Relaxed structures: In0.625Ga0.375As0.9375P0.0625/In0.625Al0.375As0.9375P0.0625 on GaSb(001)

Each layer is strained to the substrate's lattice, and an alloy is one quasirandom cell.

A superlattice of the two layers (Al9As44Ga9In30P4), relaxed in r2SCAN:
96
Lattice="8.6394 0 0 0 8.6394 0 0 0 34.1546" pbc="T T T"
In 8.59 4.362 0.593
In 8.558 8.594 0.65
Ga 4.375 4.36 0.676
Ga 4.405 8.595 0.731
As 2.242 4.341 1.96
As 2.244 8.621 1.98
As 6.4 4.412 2.106
P 6.393 8.544 2.106
Ga 6.44 6.528 3.45
In 6.446 2.115 3.49
In 2.186 2.163 3.467
In 2.182 6.48 3.499
As 8.512 6.489 4.849
As 4.435 6.488 4.902
As 0.002 2.157 4.962
As 4.311 2.158 5.017
In 8.589 4.36 6.436
In 8.596 8.604 6.445
In 4.362 4.361 6.456
In 4.355 8.604 6.464
As 2.161 4.429 7.914
As 2.161 8.533 7.916
As 6.472 0.004 8.03
As 6.472 4.315 8.029
In 2.192 2.155 9.327
Ga 6.456 2.16 9.346
Ga 2.186 6.487 9.303
Ga 6.46 6.478 9.319
As 0.002 6.482 10.562
As 8.532 2.153 10.674
As 4.327 6.481 10.681
As 4.435 2.152 10.793
Ga 4.358 4.355 12.057
In 8.609 4.356 12.105
Ga 4.397 8.596 12.083
In 8.559 8.596 12.125
As 2.282 0.009 13.397
As 2.288 4.309 13.428
As 6.354 4.431 13.519
P 6.345 8.523 13.504
In 2.264 2.142 14.948
In 6.388 2.11 14.868
In 2.248 6.496 14.907
Ga 6.377 6.531 14.877
As 8.525 6.499 16.147
As 8.613 2.141 16.272
As 4.43 6.498 16.444
As 4.367 2.141 16.567
In 8.584 4.36 17.69
In 8.556 8.597 17.743
Al 4.373 4.352 17.768
Al 4.405 8.602 17.826
As 2.242 4.342 19.046
As 2.244 8.62 19.064
As 6.393 4.417 19.198
P 6.388 8.542 19.197
Al 6.447 6.529 20.54
In 6.449 2.118 20.576
In 2.182 2.162 20.556
In 2.181 6.48 20.59
As 8.513 6.489 21.936
As 4.441 6.488 21.984
As 0 2.156 22.052
As 4.311 2.158 22.102
In 4.361 4.361 23.541
In 8.59 4.359 23.524
In 8.599 8.604 23.535
In 4.354 8.603 23.55
As 2.161 4.43 25.003
As 2.162 8.528 25.007
As 6.472 0 25.125
As 6.472 4.318 25.123
In 2.198 2.154 26.405
Al 6.455 2.16 26.409
Al 2.189 6.483 26.388
Al 6.456 6.477 26.397
As 0 6.481 27.615
As 8.53 2.154 27.732
As 4.326 6.482 27.752
As 4.443 2.152 27.868
Al 4.351 4.35 29.118
Al 4.394 8.601 29.145
In 8.604 4.355 29.169
In 8.56 8.598 29.184
As 2.282 0.009 30.45
As 2.285 4.309 30.483
As 6.344 4.435 30.578
P 6.341 8.522 30.561
In 6.395 2.114 31.924
Al 6.392 6.533 31.93
In 2.256 2.142 32.004
In 2.242 6.496 31.964
As 8.525 6.5 33.203
As 8.613 2.14 33.334
As 4.434 6.499 33.479
As 4.368 2.142 33.609
